Relaxed structures: F-43m ZnS(110) on P4mm PbTiO3(100)

3 cells of ZnS(110) on 4 of PbTiO3(100), with [1-10] along [010]; the film is strained by +2.6% and +2.6% in the plane and −1.7% along its normal. The learned potential PET-MAD placed the film on the substrate, for up to three pairs of terminations. DFT then relaxed up to 6 Å on each side of the interface, with the rest of the substrate held and the rest of the film rigid, and the same atoms of each slab alone.

The strained slab of F-43m ZnS(110) alone (30 S and 30 Zn atoms), relaxed in r2SCAN+rVV10:
60
Lattice="3.8953 0 0 0 16.5318 0 0 0 30.24" pbc="T T F"
S 1.798 5.492 6.639
S 1.798 11.003 6.639
S 1.798 16.514 6.639
Zn 3.745 1.009 7.174
Zn 3.745 6.52 7.174
Zn 3.745 12.03 7.174
Zn 1.803 4.145 8.52
Zn 1.803 9.655 8.52
Zn 1.803 15.166 8.52
S 3.748 2.805 8.595
S 3.748 8.316 8.595
S 3.748 13.826 8.595
S 1.801 0.037 10.442
S 1.801 5.548 10.442
S 1.801 11.058 10.442
Zn 3.751 1.385 10.479
Zn 3.751 6.896 10.479
Zn 3.751 12.406 10.479
S 3.75 2.81 12.321
Zn 1.803 4.152 12.321
S 3.75 8.321 12.321
Zn 1.803 9.663 12.321
S 3.75 13.832 12.321
Zn 1.803 15.173 12.321
S 1.802 0.055 14.188
Zn 3.751 1.397 14.188
S 1.802 5.566 14.188
Zn 3.751 6.907 14.188
S 1.802 11.076 14.188
Zn 3.751 12.418 14.188
S 3.75 2.81 16.054
Zn 1.803 4.152 16.055
S 3.75 8.321 16.054
Zn 1.803 9.663 16.055
S 3.75 13.832 16.054
Zn 1.803 15.173 16.055
S 1.802 0.055 17.921
Zn 3.751 1.397 17.922
S 1.802 5.566 17.921
Zn 3.751 6.907 17.922
S 1.802 11.076 17.921
Zn 3.751 12.418 17.922
S 3.75 2.796 19.802
Zn 1.803 4.147 19.764
S 3.75 8.307 19.802
Zn 1.803 9.658 19.764
S 3.75 13.818 19.802
Zn 1.803 15.168 19.764
S 1.802 0.053 21.652
Zn 3.751 1.391 21.722
S 1.802 5.564 21.652
Zn 3.751 6.902 21.722
S 1.802 11.074 21.652
Zn 3.751 12.412 21.722
Zn 1.798 3.769 23.067
Zn 1.798 9.279 23.067
Zn 1.798 14.79 23.067
S 3.747 2.739 23.601
S 3.747 8.25 23.601
S 3.747 13.76 23.601

The interface (60 O, 20 Pb, 30 S, 20 Ti and 30 Zn atoms), relaxed in r2SCAN+rVV10:
160
Lattice="3.8953 0 0 0 16.5318 0 0 0 50.4" pbc="T T F"
O 0.003 2.51 6.656
O 0.003 6.643 6.656
O 0.003 10.776 6.656
O 0.003 14.909 6.656
O 1.948 0.468 6.766
Ti 1.946 2.236 6.844
O 1.948 4.601 6.766
Ti 1.946 6.369 6.844
O 1.948 8.734 6.766
Ti 1.946 10.502 6.844
O 1.948 12.867 6.766
Ti 1.946 14.635 6.844
Pb 0 0.076 8.509
Pb 0 4.209 8.509
Pb 0 8.342 8.509
Pb 0 12.475 8.509
O 1.948 2.512 8.654
O 1.948 6.645 8.654
O 1.948 10.778 8.654
O 1.948 14.911 8.654
O 1.946 0.462 10.62
Ti 1.941 2.227 10.64
O 0.001 2.549 10.617
O 1.946 4.594 10.62
Ti 1.941 6.36 10.64
O 0.001 6.682 10.617
O 1.946 8.727 10.62
Ti 1.941 10.492 10.64
O 0.001 10.815 10.617
O 1.946 12.86 10.62
Ti 1.941 14.626 10.64
O 0.001 14.948 10.617
Pb 0 0.016 12.553
O 1.948 2.542 12.553
Pb 0 4.149 12.553
O 1.948 6.676 12.553
Pb 0 8.282 12.553
O 1.948 10.808 12.553
Pb 0 12.415 12.553
O 1.948 14.941 12.553
O 1.948 0.443 14.501
Ti 1.948 2.231 14.501
O 0 2.542 14.501
O 1.948 4.576 14.501
Ti 1.948 6.364 14.501
O 0 6.676 14.501
O 1.948 8.709 14.501
Ti 1.948 10.496 14.501
O 0 10.808 14.501
O 1.948 12.842 14.501
Ti 1.948 14.629 14.501
O 0 14.941 14.501
Pb 0 0.016 16.448
O 1.948 2.542 16.448
Pb 0 4.149 16.448
O 1.948 6.676 16.448
Pb 0 8.282 16.448
O 1.948 10.808 16.448
Pb 0 12.415 16.448
O 1.948 14.941 16.448
O 1.948 0.443 18.396
Ti 1.948 2.231 18.396
O 0 2.542 18.396
O 1.948 4.576 18.396
Ti 1.948 6.364 18.396
O 0 6.676 18.396
O 1.948 8.709 18.396
Ti 1.948 10.496 18.396
O 0 10.808 18.396
O 1.948 12.842 18.396
Ti 1.948 14.629 18.396
O 0 14.941 18.396
Pb 0.005 0.03 20.332
O 1.947 2.504 20.328
Pb 0.003 4.14 20.31
O 1.947 6.664 20.293
Pb 0.001 8.245 20.296
O 1.948 10.87 20.307
Pb 0.001 12.381 20.324
O 1.949 14.963 20.412
O 0 6.622 22.206
O 1.948 8.649 22.203
O 0.001 10.77 22.183
Ti 1.951 2.25 22.341
O 0 2.549 22.299
O 1.946 4.521 22.256
Ti 1.949 6.316 22.283
Ti 1.949 10.418 22.281
O 1.946 0.435 22.41
O 1.949 12.938 22.376
Ti 1.952 14.696 22.372
O 0.002 15.018 22.456
O 1.947 6.7 24.108
Pb 0.002 8.122 24.076
O 1.948 10.755 24.125
Pb 0.003 12.209 24.126
Pb 0.015 0.04 24.234
O 1.948 2.643 24.17
Pb 0.005 4.034 24.165
O 1.952 15.08 24.499
Zn 1.956 14.488 26.387
S 0.008 2.308 26.875
S 0.009 13.362 26.888
S 0.01 7.835 27.015
Zn 1.956 3.302 27.402
Zn 1.957 8.938 27.43
S 1.958 16.047 28.537
Zn 0.01 0.793 28.702
S 1.958 5.093 28.812
Zn 0.011 6.389 28.83
S 1.958 10.713 28.812
Zn 0.01 12.077 28.766
Zn 1.959 14.772 30.522
S 0.012 2.294 30.586
S 0.011 7.875 30.644
Zn 1.959 9.226 30.648
Zn 1.959 3.622 30.686
S 0.011 13.422 30.657
Zn 0.012 0.938 32.487
S 1.959 5.107 32.487
Zn 0.012 6.449 32.487
S 1.959 10.618 32.487
Zn 0.012 11.96 32.487
S 1.959 16.128 32.487
S 0.011 2.352 34.353
Zn 1.96 3.694 34.354
S 0.011 7.862 34.353
Zn 1.96 9.204 34.354
S 0.011 13.373 34.353
Zn 1.96 14.715 34.354
Zn 0.012 0.938 36.221
S 1.959 5.107 36.22
Zn 0.012 6.449 36.221
S 1.959 10.618 36.22
Zn 0.012 11.96 36.221
S 1.959 16.128 36.22
S 0.011 2.352 38.087
Zn 1.96 3.694 38.087
S 0.011 7.862 38.087
Zn 1.96 9.204 38.087
S 0.011 13.373 38.087
Zn 1.96 14.715 38.087
Zn 0.013 0.933 39.93
Zn 0.013 6.444 39.93
Zn 0.013 11.954 39.93
S 1.959 5.093 39.968
S 1.959 10.604 39.968
S 1.959 16.114 39.968
S 0.011 2.35 41.818
S 0.011 7.86 41.818
S 0.011 13.371 41.818
Zn 1.96 3.688 41.887
Zn 1.96 9.198 41.887
Zn 1.96 14.709 41.887
Zn 0.008 0.555 43.233
Zn 0.008 6.065 43.233
Zn 0.008 11.576 43.233
S 1.957 5.036 43.767
S 1.957 10.546 43.767
S 1.957 16.057 43.767
